Relaxed structures from a DFT study of gaseous SiEt3Cl; name: chlorotriethylsilane

They can include metastable forms and fragments. An ion may have rearranged or come apart. Learned potentials proposed many of the starting structures.

The neutral form of SiEt3Cl (6 C, 1 Cl, 15 H and 1 Si atoms, singlet), relaxed in ωB97X-D3(BJ):
23
pbc="F F F"
Si 0.57 0.019 -0.306
C -2.223 -0.09 0.15
C -1.173 -0.066 -0.968
H -3.248 -0.14 -0.25
H -2.088 -0.961 0.813
H -2.162 0.812 0.782
H -1.334 0.796 -1.637
H -1.26 -0.961 -1.606
C 0.743 -2.817 -0.004
C 1.001 -1.486 0.711
H 1.304 -2.874 -0.951
H -0.325 -2.942 -0.248
H 1.043 -3.679 0.613
H 0.423 -1.433 1.651
H 2.061 -1.402 1.003
C 0.504 2.868 -0.1
C 0.872 1.588 0.659
H 1.059 2.938 -1.05
H -0.57 2.894 -0.346
H 0.73 3.772 0.487
H 1.935 1.603 0.952
H 0.299 1.517 1.602
Cl 1.839 0.044 -1.955

The cation of SiEt3Cl (6 C, 1 Cl, 15 H and 1 Si atoms, charge +1, doublet), relaxed in ωB97X-D3(BJ):
23
pbc="F F F"
Si 0.818 0.149 -0.123
C -2.126 -0.399 -0.074
C -1.07 -0.243 -1.103
H -3.068 -0.606 -0.629
H -1.964 -1.261 0.59
H -2.305 0.516 0.509
H -1.062 0.676 -1.708
H -0.715 -1.143 -1.629
C 1.092 -2.708 0.075
C 1.095 -1.389 0.854
H 1.778 -2.673 -0.785
H 0.086 -2.959 -0.296
H 1.413 -3.537 0.722
H 0.378 -1.397 1.692
H 2.09 -1.211 1.31
C 0.03 2.916 -0.134
C 0.499 1.747 0.738
H 0.698 3.074 -0.994
H -0.991 2.757 -0.515
H 0.015 3.848 0.45
H 1.482 1.976 1.197
H -0.187 1.552 1.58
Cl 2.013 0.316 -1.729
